Relaxed structures from a DFT study of these cases:
- an O vacancy with added N near the interface of amorphous Al2O3 on amorphous InGaZnO4
- an O vacancy near the interface of amorphous Al2O3 on amorphous InGaZnO4

They can include metastable forms and reference structures, such as a clean host or a free molecule. Learned potentials proposed many of the starting structures, and made any amorphous part.

A periodic cell (Al52Ga20In20NO157Zn20, charge +1), relaxed in r2SCAN:
270
Lattice="11 0 0 0 11 0 0 0 25.6374" pbc="T T T"
O 7.612 9.484 0.231
Ga 8.352 3.754 0.315
O 0.32 9.921 0.26
In 2.619 3.946 0.495
Zn 6.992 0.255 0.701
Zn 3.592 0.53 0.67
O 5.752 7.19 0.701
Ga 5.734 5.296 1.097
O 9.011 5.333 1.109
In 3.616 7.503 1.097
In 9.447 9.095 1.058
O 5.879 3.223 1.195
In 10.986 6.146 1.176
O 1.428 7.72 1.165
O 3.878 5.375 1.348
O 3.12 2.194 1.639
O 9.132 2.664 1.614
Zn 0.034 2.898 1.642
O 3.379 9.809 1.604
O 0.453 0.975 1.753
Zn 1.501 9.646 1.858
O 0.968 4.479 2.196
O 5.853 0.284 2.373
O 8.809 10.618 2.458
Ga 5.82 2.118 2.596
O 9.657 7.557 2.554
O 6.412 5.543 2.9
Zn 8.467 5.833 2.953
Ga 10.382 0.319 3.078
O 4.299 7.683 3.122
Ga 2.848 2.015 3.425
Zn 8.857 2.889 3.497
O 0.411 9.74 3.503
In 4.302 9.876 3.493
O 1.036 6.712 3.759
O 7.179 2.092 3.852
O 4.594 2.683 3.905
Zn 4.974 4.694 3.97
Ga 1.358 4.865 3.984
Ga 10.737 8.006 3.992
In 7.372 10.917 4.125
O 2.941 0.36 4.162
O 9.347 4.556 4.267
Zn 2.852 7.134 4.276
In 6.022 7.306 4.33
O 1.659 2.999 4.376
O 10.124 1.478 4.489
O 6.036 9.369 4.482
O 3.21 5.202 4.62
O 7.928 6.911 5.013
Zn 1.623 10.216 5.018
O 2.961 8.839 5.15
Ga 5.661 2.416 5.523
O 8.767 10.066 5.464
Zn 0.11 2.953 5.636
O 6.125 4.218 5.568
O 10.669 8.16 5.806
O 6.474 0.855 5.921
O 0.841 4.873 5.904
In 8.225 4.989 5.938
O 5.086 6.805 6.205
In 2.778 4.045 6.418
In 9.763 0.555 6.462
In 8.649 8.257 6.604
O 4.099 2.341 6.659
Zn 0.255 6.498 6.692
O 0.817 10.745 6.711
O 9.684 2.644 7.014
In 3.838 8.258 6.953
Zn 2.68 0.874 7.146
O 1.475 2.518 7.189
O 9.386 6.278 7.327
Zn 5.628 5.354 7.426
O 4.095 10.346 7.41
O 1.714 7.606 7.58
In 6.235 10.804 7.658
O 7.387 4.463 7.81
O 6.981 8.821 7.783
Ga 0.725 9.203 7.768
O 8.325 0.432 8.053
O 3.955 4.518 8.166
In 8.016 2.559 8.453
O 10.019 8.993 8.512
Ga 4.298 2.62 8.621
O 6.002 1.852 8.675
In 0.181 3.032 8.754
Zn 8.589 5.544 8.966
O 4.155 8.213 9.049
O 3.228 1.069 9.153
O 1.819 9.662 9.288
O 10.85 1.093 9.425
Ga 3.773 10.085 9.354
O 5.878 5.996 9.507
O 9.392 3.843 9.605
Zn 2.103 7.57 9.564
In 6.263 8.108 9.607
In 9.262 10.888 9.834
O 5.637 10.314 9.938
Zn 1.508 0.438 10.023
O 1.563 3.856 10.061
O 8.227 7.073 10.137
Ga 9.887 7.903 10.115
Ga 4.356 5.167 10.187
O 0.339 6.851 10.317
O 4.327 3.303 10.426
O 8.071 1.534 10.525
Zn 6.108 1.289 10.56
O 3 6.38 10.786
O 9.737 9.419 11.173
Ga 2.696 2.918 11.276
Zn 6.967 5.991 11.485
O 3.414 9.356 11.508
In 9.012 3.04 11.61
In 1.028 5.276 11.585
O 1.972 1.284 11.666
O 6.003 8.086 11.918
O 5.084 5.621 12.026
Ga 4.227 7.316 11.965
Zn 5.046 10.268 12.108
O 5.24 1.211 12.22
O 10.817 3.54 12.343
O 8.032 4.718 12.361
O 2.619 4.114 12.656
Ga 2.303 9.173 13.01
O 10.245 0.291 13.149
Ga 9.922 9.437 13.06
Ga 0.971 1.047 13.158
O 0.563 8.469 13.362
O 7.925 2.242 13.474
Zn 4.271 4.565 13.518
O 3.363 7.718 13.517
O 0.403 5.698 13.558
O 8.566 8.351 13.558
Ga 6.088 1.854 13.694
Ga 6.792 8.45 13.725
O 5.986 10.101 13.832
O 1.96 10.704 13.942
Al 7.722 4.122 14.01
O 5.915 3.673 14.066
Al 0.072 4.01 14.107
O 0.783 2.342 14.378
Al 0.642 7.096 14.569
In 9.389 1.348 14.864
O 9.406 3.754 14.892
O 7.504 5.637 15.004
O 5.851 7.68 15.247
O 5.254 1.301 15.307
O 4.211 5.766 15.26
Al 3.781 7.612 15.337
O 3.682 9.515 15.33
Al 5.241 10.503 15.376
O 2.072 6.869 15.555
O 3.148 3.434 15.734
O 10.342 7.247 15.717
Al 2.184 10.413 15.723
O 9.454 10.395 15.807
O 0.791 4.325 15.87
Al 5.886 5.761 15.863
N 8.072 0.128 15.996
Al 2.515 5.123 15.996
Al 8.759 6.482 16.007
Al 1.454 2.557 16.089
O 2.309 1.028 16.323
Al 4.668 2.739 16.332
O 0.786 9.495 16.356
O 8.323 8.12 16.542
Al 9.982 8.898 16.53
O 10.65 1.992 16.614
O 5.795 4.106 16.724
Al 9.756 3.563 16.76
O 5.654 9.751 16.911
Al 6.661 8.263 16.989
O 8.921 5.139 17.191
O 8.077 2.762 17.257
O 3.963 7.669 17.301
O 6.601 6.399 17.431
Al 7.965 1.02 17.657
Al 7.284 4.299 17.655
O 2.522 5.259 17.78
O 2.891 10.228 17.766
O 4.392 1.971 17.893
Al 4.298 9.276 17.926
O 1.635 2.651 18.057
Al 1.187 9.604 18.099
Al 2.734 1.123 18.163
Al 2.798 6.871 18.381
O 10.364 3.559 18.533
O 10.258 9.084 18.451
Al 10.934 1.806 18.589
O 6.575 0.527 18.657
O 9.384 0.795 18.724
Al 1.225 4.335 18.674
O 1.467 7.975 18.658
O 0.949 0.224 18.808
O 6.819 8.507 18.782
O 0.177 5.771 18.898
Al 7.257 6.784 19.171
Al 9.507 5.07 19.256
Al 10.77 7.441 19.314
Al 5.227 1.537 19.443
O 7.525 4.752 19.353
O 9.007 6.853 19.365
Al 9.541 10.305 19.629
O 4.627 9.343 19.695
Al 6.464 9.993 19.815
O 3.439 0.948 19.885
O 3.548 6.719 19.967
O 0.513 1.934 20.42
O 1.949 4.267 20.36
O 6.03 6.403 20.41
O 6.053 2.825 20.464
O 8.079 10.169 20.533
Al 1.034 0.22 20.704
Al 6.213 4.637 20.824
Al 4.925 7.777 20.797
O 5.649 0.374 20.888
O 2.157 9.799 20.86
Al 3.842 10.532 20.948
O 9.831 4.73 20.976
O 0.167 7.497 21.036
O 10.535 10.329 21.043
Al 3.019 5.487 21.105
Al 1.352 3.006 21.479
O 6.261 8.8 21.526
O 4.443 4.582 21.674
Al 6.658 1.678 21.824
Al 1.738 8.196 21.794
Al 0.116 5.796 21.854
O 3.661 8.219 22.041
O 1.879 6.29 22.185
Al 7.664 9.627 22.163
O 8.325 2.346 22.26
O 7.249 4.855 22.336
Al 8.93 4.192 22.415
O 1.036 0.496 22.52
O 2.746 2.457 22.503
O 0.497 3.978 22.651
O 3.932 10.948 22.766
Al 4.198 3.362 22.932
Al 10.67 10.244 22.859
O 7.062 0.117 23.038
O 9.135 9.083 23.005
O 5.669 2.398 23.143
O 9.849 5.944 23.13
Al 2.513 0.852 23.304
O 0.841 8.885 23.292
Al 6.636 5.761 23.738
O 5.083 6.446 23.66
Al 4.191 7.909 23.669
Al 9.329 7.468 23.786
Al 5.412 10.833 23.757
Al 8.738 1.703 23.88
O 10.052 0.531 24.191
O 9.365 3.539 24.222
O 7.633 7.172 24.222
Al 0.149 3.938 24.344
O 5.395 9.132 24.286
O 4.11 3.474 24.699
O 2.87 8.041 24.797
O 2.188 0.525 24.963
Al 5.762 2.643 25.04
Al 1.092 8.406 25.032
O 6.744 4.609 25.126
O 5.248 0.812 25.249
O 7.551 1.957 25.201
O 1.041 5.153 25.233
O 10.321 7.673 25.248
Al 6.594 8.22 25.225
O 0.641 2.581 25.357
Al 0.486 0.748 25.507

A periodic cell (Al52Ga20In20NO157Zn20, charge +1), relaxed in r2SCAN:
270
Lattice="11 0 0 0 11 0 0 0 25.6374" pbc="T T T"
O 7.585 9.477 0.218
O 0.288 9.909 0.236
Ga 8.307 3.753 0.313
In 2.582 3.944 0.496
O 5.708 7.178 0.647
Zn 6.963 0.25 0.692
Zn 3.559 0.537 0.679
Ga 5.699 5.294 1.075
O 8.971 5.334 1.089
In 3.583 7.509 1.084
O 1.398 7.714 1.135
In 9.421 9.086 1.052
O 5.858 3.228 1.173
In 10.956 6.138 1.171
O 3.845 5.38 1.321
O 3.089 2.198 1.645
O 9.094 2.667 1.609
Zn -0.001 2.888 1.641
O 3.346 9.813 1.6
O 0.412 0.963 1.74
Zn 1.468 9.638 1.845
O 0.936 4.472 2.183
O 5.83 0.29 2.356
O 9.642 7.544 2.537
O 8.79 10.607 2.453
Ga 5.798 2.123 2.575
O 6.394 5.555 2.866
Zn 8.446 5.816 2.946
Ga 10.364 0.304 3.085
O 4.293 7.698 3.093
Ga 2.84 2.027 3.442
Zn 8.857 2.883 3.508
O 0.396 9.729 3.498
In 4.266 9.882 3.497
O 1.041 6.718 3.717
O 7.159 2.106 3.828
O 4.593 2.693 3.891
Zn 4.976 4.703 3.966
Ga 1.33 4.875 3.978
Ga 10.726 7.985 3.978
In 7.368 10.926 4.122
O 2.906 0.367 4.176
O 9.358 4.561 4.252
Zn 2.864 7.124 4.272
In 6.028 7.324 4.29
O 1.627 3.01 4.365
O 10.103 1.471 4.484
O 6.021 9.389 4.466
O 3.199 5.194 4.575
O 7.922 6.899 5.003
Zn 1.59 10.195 5.042
O 2.944 8.836 5.132
Ga 5.715 2.435 5.499
O 6.165 4.25 5.538
O 8.755 10.068 5.47
Zn 0.129 2.953 5.664
O 10.64 8.136 5.782
O 6.58 0.902 5.937
O 0.845 4.916 5.912
In 8.291 4.996 5.96
O 5.049 6.833 6.125
In 2.791 4.072 6.399
In 9.752 0.555 6.474
O 4.143 2.359 6.593
In 8.643 8.245 6.58
Zn 0.276 6.545 6.74
O 0.805 10.759 6.732
In 3.862 8.297 6.937
O 9.721 2.643 7.026
Zn 2.741 0.945 7.079
O 1.498 2.537 7.182
Zn 5.657 5.391 7.341
O 4.135 10.405 7.3
O 9.389 6.317 7.392
O 1.718 7.694 7.623
In 6.342 10.835 7.662
O 7.43 4.438 7.789
O 7.027 8.829 7.794
Ga 0.789 9.308 7.902
O 8.427 0.423 8.138
O 4.003 4.533 8.059
In 8.083 2.56 8.508
O 6.069 1.89 8.644
Ga 4.401 2.716 8.557
O 10.109 9.077 8.678
In 0.233 3.065 8.789
Zn 8.521 5.54 9.026
O 4.176 8.33 9.048
O 3.314 1.179 9.102
O 5.936 6.124 9.23
Ga 3.854 10.232 9.203
O 1.94 9.783 9.343
O 10.925 1.155 9.578
O 9.428 3.831 9.645
Zn 2.228 7.622 9.584
In 6.294 8.161 9.643
O 5.669 10.4 9.817
O 1.668 3.921 10.014
In 9.354 10.92 9.986
Zn 1.634 0.545 10.094
O 8.307 7.092 10.231
Ga 9.974 7.933 10.195
Ga 4.663 5.292 10.25
O 4.521 3.429 10.383
O 0.477 6.954 10.419
Zn 6.111 1.273 10.543
O 8.062 1.511 10.572
O 3.181 6.398 10.734
Ga 2.865 3.029 11.185
O 9.739 9.398 11.364
In 1.178 5.34 11.605
O 2.199 1.407 11.686
In 9.191 2.854 11.694
O 3.364 9.339 11.802
Zn 7.516 6.308 11.945
Ga 4.21 7.502 11.929
O 5.887 8.466 11.914
O 5.427 5.918 11.959
O 5.197 1.242 12.209
O 10.967 3.649 12.271
Zn 4.971 10.337 12.316
O 8.191 4.597 12.377
O 2.806 4.243 12.553
O 10.147 1.045 12.759
Ga 0.974 1.254 13.025
O 8.298 7.789 13.237
Ga 9.767 8.997 13.184
Ga 2.288 9.093 13.313
Zn 4.348 4.93 13.38
O 3.265 7.333 13.481
O 0.513 8.305 13.484
Ga 5.927 2.097 13.621
O 7.781 2.234 13.621
O 0.524 5.629 13.648
Ga 6.657 8.428 13.724
O 1.575 10.748 13.893
O 5.893 3.904 13.995
Al 7.786 4.086 14.01
O 6.175 10.171 13.993
Al 0.089 3.981 14.057
O 1.001 2.486 14.346
In 9.372 1.183 14.741
Al 0.619 6.984 14.689
O 9.5 9.975 14.745
O 9.456 3.695 14.836
O 7.53 5.583 15.012
O 3.167 9.229 15.08
O 5.751 7.587 15.193
O 5.294 1.484 15.304
O 4.145 5.69 15.33
Al 3.669 7.499 15.303
Al 2.004 10.439 15.624
Al 6.085 10.928 15.57
O 1.997 6.774 15.727
O 10.222 7.228 15.723
O 3.086 3.404 15.835
Al 5.864 5.649 15.752
N 7.813 0.496 16.07
Al 1.447 2.506 16.09
O 0.682 4.266 16.067
Al 2.48 5.057 16.078
Al 8.624 6.507 16.109
Al 9.89 8.968 16.224
O 2.31 0.991 16.311
Al 4.604 2.756 16.408
O 8.191 8.283 16.38
O 0.565 9.644 16.364
O 10.616 1.874 16.521
Al 9.916 3.582 16.657
O 5.781 4.078 16.733
O 5.553 9.755 16.76
Al 6.509 8.204 16.901
O 8.065 2.725 17.243
O 8.942 5.08 17.169
O 6.716 6.365 17.311
O 4.006 7.657 17.291
Al 7.296 4.29 17.602
O 2.8 10.162 17.716
Al 7.918 1.09 17.849
O 4.351 1.918 17.925
O 2.551 5.209 17.852
Al 4.25 9.298 17.867
O 1.589 2.582 18.069
Al 1.076 9.577 18.07
Al 2.683 1.045 18.152
Al 2.78 6.869 18.339
O 10.19 9.072 18.443
O 10.319 3.484 18.497
Al 10.919 1.766 18.606
O 1.404 7.933 18.557
O 6.497 0.473 18.667
Al 1.203 4.293 18.655
O 6.719 8.469 18.691
O 0.905 0.189 18.817
O 9.36 0.763 18.765
O 0.135 5.716 18.86
Al 7.215 6.765 19.121
Al 9.471 5.019 19.205
Al 10.725 7.407 19.232
O 7.487 4.711 19.308
O 8.96 6.818 19.269
Al 5.142 1.489 19.489
Al 9.51 10.239 19.642
O 4.572 9.325 19.653
Al 6.395 9.921 19.82
O 3.373 0.88 19.893
O 3.481 6.723 19.957
O 5.971 6.362 20.329
O 0.466 1.903 20.429
O 1.89 4.237 20.356
O 6.021 2.779 20.453
O 8.025 10.113 20.5
Al 0.991 0.19 20.709
Al 6.17 4.602 20.789
Al 4.865 7.736 20.759
O 2.085 9.749 20.837
O 5.597 0.329 20.894
O 9.78 4.709 20.935
O 0.123 7.465 20.965
Al 3.775 10.454 20.961
Al 2.966 5.463 21.074
O 10.48 10.321 21.062
Al 1.301 2.983 21.48
O 6.229 8.748 21.46
O 4.396 4.551 21.631
Al 6.62 1.643 21.834
Al 0.066 5.779 21.809
Al 1.676 8.168 21.766
O 3.629 8.244 22.009
Al 7.611 9.596 22.148
O 1.833 6.279 22.155
O 8.286 2.33 22.254
O 7.205 4.845 22.296
Al 8.892 4.188 22.393
O 1.01 0.463 22.521
O 2.699 2.449 22.501
O 0.435 3.967 22.634
O 3.88 10.927 22.765
Al 4.154 3.355 22.921
Al 10.625 10.23 22.868
O 7.005 0.085 23.011
O 9.084 9.069 22.994
O 5.623 2.384 23.129
O 9.797 5.939 23.083
Al 2.477 0.846 23.308
O 0.782 8.846 23.268
O 5.038 6.432 23.572
Al 4.157 7.902 23.639
Al 6.591 5.752 23.704
Al 9.291 7.454 23.772
Al 5.363 10.825 23.753
Al 8.725 1.721 23.88
O 10.017 0.526 24.182
O 9.325 3.542 24.208
O 7.589 7.16 24.191
O 5.373 9.116 24.249
Al 0.112 3.933 24.335
O 4.071 3.471 24.686
O 2.841 8.039 24.769
O 2.156 0.527 24.967
Al 5.727 2.642 25.025
Al 1.057 8.388 25.014
O 6.702 4.6 25.09
O 5.21 0.807 25.238
O 7.517 1.948 25.183
O 1.005 5.15 25.214
O 10.28 7.658 25.232
Al 6.571 8.217 25.204
O 0.597 2.574 25.345
Al 0.453 0.74 25.507

A periodic cell (Al52Ga20In20NO157Zn20, net moment 1 μB), relaxed in r2SCAN:
270
Lattice="11 0 0 0 11 0 0 0 25.6374" pbc="T T T"
O 7.613 9.479 0.234
O 0.314 9.919 0.239
Ga 8.315 3.739 0.321
In 2.592 3.944 0.488
O 5.736 7.167 0.647
Zn 6.96 0.247 0.685
Zn 3.598 0.531 0.699
Ga 5.717 5.285 1.086
O 8.997 5.317 1.08
In 3.611 7.505 1.085
O 1.426 7.716 1.132
In 9.45 9.096 1.08
O 5.897 3.225 1.182
In 10.979 6.139 1.17
O 3.862 5.379 1.314
O 3.113 2.202 1.627
O 9.086 2.649 1.623
Zn 10.986 2.885 1.646
O 3.38 9.787 1.578
O 0.419 0.966 1.756
Zn 1.505 9.639 1.845
O 0.947 4.455 2.162
O 5.807 0.279 2.309
O 9.671 7.521 2.529
O 8.829 10.57 2.529
Ga 5.828 2.095 2.575
O 6.421 5.544 2.87
Zn 8.468 5.788 2.941
Ga 10.404 0.298 3.131
O 4.352 7.691 3.089
Ga 2.874 2.009 3.421
Zn 8.865 2.833 3.534
O 0.428 9.706 3.486
In 4.331 9.875 3.468
O 1.089 6.697 3.673
O 7.172 2.033 3.843
O 4.621 2.666 3.881
Zn 5.015 4.681 3.985
Ga 1.349 4.851 3.951
Ga 10.768 7.952 3.964
O 2.931 0.334 4.117
O 9.343 4.529 4.243
In 7.465 10.912 4.241
O 1.649 2.978 4.338
Zn 2.91 7.101 4.253
In 6.08 7.322 4.308
O 6.083 9.393 4.449
O 10.098 1.439 4.535
O 3.216 5.167 4.538
O 7.968 6.905 5.02
Zn 1.632 10.168 5.012
O 2.992 8.818 5.105
Ga 5.724 2.385 5.513
O 6.181 4.194 5.532
Zn 0.099 2.891 5.622
O 8.817 10.087 5.634
O 0.827 4.86 5.85
O 10.699 8.091 5.756
O 6.636 0.897 6.022
In 8.277 4.982 5.953
O 5.076 6.783 6.11
In 2.773 3.998 6.322
O 4.115 2.287 6.537
In 9.812 0.512 6.731
Zn 0.303 6.485 6.714
In 8.726 8.224 6.661
O 0.876 10.71 6.715
In 3.903 8.268 6.91
O 9.69 2.625 7.048
Zn 2.733 0.872 7.053
O 1.467 2.499 7.139
O 4.16 10.364 7.317
Zn 5.613 5.339 7.376
O 9.429 6.239 7.366
O 1.777 7.594 7.581
O 7.416 4.443 7.787
O 7.005 8.781 7.787
Ga 0.822 9.197 7.819
In 6.358 10.816 7.754
O 3.934 4.471 7.997
O 8.406 0.412 8.362
In 8.032 2.573 8.515
Ga 4.326 2.692 8.512
O 10.115 8.89 8.451
O 6.011 1.921 8.63
In 0.226 3.092 8.731
O 3.268 1.161 9.043
Zn 8.509 5.543 9.006
O 4.165 8.262 9.004
Ga 3.823 10.154 9.226
O 5.887 6.003 9.293
O 1.906 9.736 9.287
O 10.891 1.107 9.352
O 9.451 3.87 9.619
Zn 2.256 7.549 9.56
In 6.274 8.056 9.593
O 5.601 10.442 9.846
Zn 1.593 0.545 9.94
O 1.592 3.966 10.022
Ga 9.945 7.934 10.055
O 8.31 7.043 10.224
In 9.327 0.225 10.367
O 4.449 3.371 10.396
Ga 4.656 5.234 10.385
O 0.472 7.004 10.436
Zn 5.957 1.427 10.546
O 7.917 1.771 10.646
O 3.153 6.353 10.798
Ga 2.766 3.06 11.172
O 9.699 9.388 11.234
O 2.146 1.391 11.576
In 9.159 3.118 11.637
O 3.354 9.32 11.62
In 1.144 5.398 11.659
O 5.878 8.293 11.673
Zn 7.37 6.387 12.032
Ga 4.223 7.439 11.992
O 5.322 5.804 12.109
Zn 5.198 10.128 12.052
O 5.24 1.052 12.248
O 10.982 3.662 12.317
O 10.094 1.038 12.389
O 8.022 4.608 12.476
O 2.709 4.19 12.616
Ga 0.887 1.254 12.852
Ga 9.689 8.966 13.033
Ga 2.131 9.1 12.985
O 8.212 7.827 13.211
O 0.418 8.314 13.422
Zn 4.335 4.689 13.476
O 3.121 7.551 13.479
Ga 5.957 1.788 13.729
O 0.365 5.686 13.68
O 1.538 10.705 13.752
O 7.782 2.056 13.887
O 5.826 3.608 14.033
O 6.017 10.031 14.026
Al 0.02 4.004 14.108
Al 7.648 4.003 14.102
Ga 6.84 8.403 14.282
O 0.678 2.269 14.354
O 9.451 10.105 14.463
In 9.528 1.229 14.669
Al 0.446 7.055 14.732
O 9.38 3.701 14.842
O 7.37 5.546 15.043
O 5.471 7.45 15.02
O 3.372 9.5 15.178
O 5.026 1.268 15.285
O 4.004 5.626 15.3
Al 3.611 7.498 15.265
Al 4.874 10.494 15.28
Al 1.872 10.445 15.501
O 1.894 6.831 15.682
O 2.996 3.339 15.777
O 10.018 7.405 15.75
O 0.655 4.225 15.934
Al 5.727 5.795 15.878
Al 2.396 5.039 16.017
O 7.837 8.319 15.996
Al 1.372 2.465 16.09
Al 9.705 9.264 16.051
Al 8.427 6.522 16.167
O 2.215 0.927 16.292
O 0.486 9.675 16.312
Al 4.548 2.715 16.352
O 10.534 1.863 16.557
Al 9.771 3.537 16.679
O 5.669 4.09 16.754
O 5.465 9.859 16.812
N 8.523 10.633 16.849
O 8.017 2.735 17.175
O 8.952 5.087 17.156
O 3.883 7.607 17.247
Al 7.121 9.424 17.187
O 6.803 6.274 17.353
Al 7.239 4.324 17.584
O 2.455 5.192 17.793
O 2.782 10.125 17.805
Al 7.997 1.138 17.879
O 4.305 1.88 17.895
Al 4.215 9.194 17.884
O 1.564 2.569 18.045
Al 1.003 9.587 18.055
Al 2.652 0.993 18.152
Al 2.688 6.842 18.314
O 10.34 3.512 18.494
O 1.343 7.935 18.527
O 10.199 9.138 18.616
O 6.542 0.484 18.669
Al 10.929 1.8 18.677
Al 1.163 4.287 18.676
O 6.949 8.661 18.737
O 0.888 0.207 18.828
O 0.133 5.732 18.939
O 9.353 0.927 18.975
Al 7.213 6.872 19.02
Al 9.444 5.028 19.2
O 8.946 6.829 19.229
O 7.516 4.634 19.322
Al 10.697 7.442 19.263
Al 5.129 1.493 19.456
O 4.636 9.283 19.655
Al 9.515 10.335 19.741
O 3.363 0.869 19.904
O 3.466 6.729 19.916
Al 6.419 9.981 19.941
O 5.999 6.413 20.242
O 1.93 4.223 20.343
O 5.997 2.778 20.445
O 0.519 1.921 20.46
O 8.037 10.239 20.625
Al 1.028 0.2 20.733
Al 6.221 4.624 20.728
Al 4.875 7.732 20.758
O 2.098 9.739 20.849
O 5.578 0.344 20.899
O 9.776 4.722 20.942
Al 2.979 5.474 21.047
O 0.099 7.487 21.002
Al 3.778 10.445 20.963
O 10.509 10.369 21.136
Al 1.354 2.999 21.501
O 6.263 8.76 21.485
O 4.427 4.597 21.608
Al 6.622 1.662 21.826
Al 0.065 5.787 21.797
Al 1.67 8.167 21.772
O 3.652 8.235 22.007
O 1.841 6.283 22.129
Al 7.637 9.608 22.221
O 8.289 2.338 22.253
O 7.214 4.87 22.274
Al 8.89 4.188 22.387
O 1.065 0.481 22.55
O 2.752 2.474 22.515
O 0.466 3.979 22.634
O 3.897 10.918 22.774
Al 4.197 3.407 22.912
Al 10.665 10.254 22.912
O 7.002 0.102 23.041
O 9.113 9.08 23.045
O 5.651 2.421 23.127
O 9.82 5.938 23.102
Al 2.525 0.875 23.333
O 0.811 8.855 23.288
O 5.063 6.435 23.569
Al 4.181 7.902 23.64
Al 6.614 5.754 23.702
Al 9.319 7.454 23.791
Al 5.371 10.822 23.765
Al 8.739 1.729 23.878
O 10.04 0.544 24.195
O 9.338 3.542 24.201
O 7.612 7.162 24.196
Al 0.121 3.95 24.331
O 5.4 9.113 24.262
O 4.099 3.502 24.682
O 2.867 8.033 24.767
O 2.187 0.552 24.989
Al 5.747 2.659 25.02
Al 1.085 8.389 25.025
O 6.718 4.595 25.082
O 5.218 0.827 25.224
O 7.534 1.949 25.183
O 1.026 5.162 25.206
Al 6.6 8.215 25.22
O 10.304 7.663 25.251
O 0.606 2.59 25.351
Al 0.481 0.755 25.523
